Relaxed structures from a DFT study of these cases:
- solid Zr(C13H15)(C7H7) (C13H15 has SMILES CC(C)(C)[c-]1ccc2ccccc21, C7H7 has SMILES C1=CC=C[CH-]C=C1); molecular crystal, 4 formula units per primitive cell
- gaseous Zr(C13H15)(C7H7) (C13H15 has SMILES CC(C)(C)[c-]1ccc2ccccc21, C7H7 has SMILES C1=CC=C[CH-]C=C1); 4 formula units per primitive cell

They can include metastable forms, forms that only their symmetry keeps from distorting, and reference structures, such as a clean host or a free molecule. Many lattices were held, and may come from another functional.

The crystal (Zr(C13H15)(C7H7)), relaxed in rev-vdW-DF2 with the lattice free:
{"group": "P2_1/c", "cell": {"a": 12.121, "b": 11.282, "c": 11.72, "beta": 100.87}, "sites": [["C", "4e", 0.0214, 0.0432, 0.3249], ["C", "4e", 0.0711, 0.5504, 0.8982], ["C", "4e", 0.084, 0.1146, 0.2657], ["C", "4e", 0.1185, 0.6775, 0.5933], ["C", "4e", 0.1305, 0.6118, 0.4918], ["C", "4e", 0.1839, 0.238, 0.0414], ["C", "4e", 0.1847, 0.5725, 0.9137], ["C", "4e", 0.2019, 0.0941, 0.2777], ["C", "4e", 0.2026, 0.7424, 0.6709], ["C", "4e", 0.2299, 0.5927, 0.4449], ["C", "4e", 0.2519, 0.5013, 0.854], ["C", "4e", 0.2581, 0.1332, 0.7141], ["C", "4e", 0.2802, 0.2454, 0.6465], ["C", "4e", 0.2904, 0.1486, 0.2282], ["C", "4e", 0.3194, 0.7439, 0.1673], ["C", "4e", 0.342, 0.6338, 0.4872], ["C", "4e", 0.3697, 0.5045, 0.8519], ["C", "4e", 0.3822, 0.7071, 0.5863], ["C", "4e", 0.3891, 0.2277, 0.5997], ["C", "4e", 0.3924, 0.0889, 0.2786], ["H", "4e", 0.0187, 0.6041, 0.9445], ["H", "4e", 0.0369, 0.6705, 0.6198], ["H", "4e", 0.0432, 0.1877, 0.2127], ["H", "4e", 0.0567, 0.5615, 0.4501], ["H", "4e", 0.0684, 0.5606, 0.1824], ["H", "4e", 0.1021, 0.2248, 0.0668], ["H", "4e", 0.1772, 0.1833, 0.485], ["H", "4e", 0.1776, 0.7247, 0.25], ["H", "4e", 0.1796, 0.1416, 0.7481], ["H", "4e", 0.2, 0.1606, 0.9888], ["H", "4e", 0.221, 0.5299, 0.3729], ["H", "4e", 0.2236, 0.6433, 0.9711], ["H", "4e", 0.251, 0.0545, 0.657], ["H", "4e", 0.3277, 0.1184, 0.7884], ["H", "4e", 0.3684, 0.6998, 0.2433], ["H", "4e", 0.3792, 0.1526, 0.5384], ["H", "4e", 0.4064, 0.5986, 0.4424], ["H", "4e", 0.4092, 0.1929, 0.0523], ["H", "4e", 0.4306, 0.5651, 0.9011], ["H", "4e", 0.4612, 0.2087, 0.6699], ["H", "4e", 0.473, 0.7217, 0.6062], ["H", "4e", 0.4751, 0.1083, 0.2597], ["Zr", "4e", 0.2744, 0.5553, 0.6478]]}

A free molecule (20 C, 22 H and 1 Zr atoms), relaxed in rev-vdW-DF2:
43
pbc="F F F"
H -3.682 0.794 3.071
H -3.172 -1.598 2.624
H -2.778 2.579 1.6
H -1.78 -2.275 0.719
H -2.104 -2.587 -1.622
H -1.16 -3.172 -3.017
H -2.041 -1.622 -3.114
H 0.064 -2.793 -0.144
H 1.546 -1.976 -0.693
H 0.911 -3.378 -1.594
H 0.119 -0.535 -3.868
H 1.003 -2.064 -3.666
H 1.574 -0.598 -2.832
H 3.687 1.372 -0.671
H 3.491 -0.747 0.372
H 2.591 3.405 -0.111
H 2.139 -1.374 2.22
H 1.034 3.812 1.636
H 0.638 -0.028 3.476
H 0.155 2.281 3.221
H -1.177 3.044 -0.83
H 0.037 1.372 -2.536
C -3.052 0.534 2.218
C -2.759 -0.834 1.962
C -2.553 1.527 1.405
C -1.974 -1.216 0.895
C -1.452 -2.273 -2.45
C 0.623 -2.473 -1.035
C 0.673 -1.152 -3.144
C -0.199 -1.531 -1.937
C 3.077 1.347 0.234
C 2.961 0.069 0.867
C 2.423 2.574 0.576
C 2.152 -0.308 1.985
C 1.488 2.819 1.632
C 1.251 0.502 2.744
C 0.961 1.898 2.592
C -1.133 1.961 -0.737
C -0.509 1.066 -1.645
C -1.755 1.173 0.285
C -1.454 -0.225 0.012
C -0.647 -0.282 -1.188
Zr 0.783 0.909 0.491

A free molecule (20 C, 22 H and 1 Zr atoms), relaxed in rev-vdW-DF2:
43
pbc="F F F"
H 3.511 3.148 -1.198
H 3.159 2.834 1.242
H 1.81 2.377 -2.835
H 1.125 1.774 2.115
H -3.796 0.5 0.77
H -3.625 -0.327 2.335
H -2.99 -1.092 0.857
H -2.654 2.569 1.682
H -1.107 2.448 2.551
H -2.585 1.758 3.272
H -0.786 -1.33 2.096
H -1.471 -0.49 3.513
H 0.044 0.086 2.782
H 3.202 -1.39 0.27
H 3.222 -0.767 -2.02
H 1.572 -2.652 1.445
H 1.621 -1.257 -3.702
H -0.46 -3.567 0.63
H -0.424 -2.447 -3.498
H -1.351 -3.478 -1.569
H -0.848 1.125 -3.056
H -2.596 0.268 -1.215
C 2.597 2.664 -0.85
C 2.394 2.483 0.545
C 1.656 2.238 -1.761
C 1.254 1.884 1.038
C -3.124 -0.128 1.375
C -2.043 1.916 2.325
C -0.943 -0.34 2.557
C -1.776 0.565 1.628
C 2.404 -1.817 -0.34
C 2.418 -1.444 -1.724
C 1.422 -2.577 0.366
C 1.451 -1.737 -2.736
C 0.192 -3.121 -0.124
C 0.215 -2.452 -2.613
C -0.348 -3.065 -1.449
C -0.691 1.125 -1.98
C -1.617 0.691 -0.997
C 0.46 1.633 -1.294
C 0.24 1.45 0.134
C -1.056 0.832 0.312
Zr 0.319 -0.89 -0.879

A free molecule (20 C, 22 H and 1 Zr atoms), relaxed in rev-vdW-DF2:
43
pbc="F F F"
H 1.354 4.022 -2.35
H 3.104 2.267 -2.159
H -0.685 3.938 -0.934
H 2.89 0.415 -0.563
H 0.278 -1.062 3.757
H 1.122 -2.563 3.313
H -0.402 -2.132 2.498
H 2.359 0.305 3.294
H 3.255 0.113 1.77
H 3.217 -1.224 2.95
H 0.842 -2.457 0.305
H 2.346 -2.812 1.196
H 2.328 -1.548 -0.054
H 0.192 -1.464 -3.063
H -0.617 0.727 -3.509
H -0.686 -3.084 -1.573
H -2.519 1.813 -2.6
H -2.563 -2.916 -0.135
H -4.056 1.004 -0.984
H -4.071 -1.095 0.128
H -1.998 2.413 1.216
H -1.265 0.23 2.585
C 1.217 3.209 -1.634
C 2.218 2.205 -1.524
C 0.085 3.167 -0.851
C 2.097 1.161 -0.631
C 0.533 -1.722 2.914
C 2.622 -0.412 2.501
C 1.74 -2.003 0.756
C 1.348 -0.982 1.842
C -0.761 -1.208 -2.596
C -1.25 0.11 -2.869
C -1.289 -2.182 -1.694
C -2.399 0.765 -2.321
C -2.417 -2.079 -0.821
C -3.323 0.277 -1.34
C -3.328 -0.983 -0.664
C -1.097 1.828 1.047
C -0.691 0.682 1.777
C -0.068 2.118 0.093
C 0.956 1.09 0.219
C 0.543 0.174 1.261
Zr -1.16 -0.107 -0.551
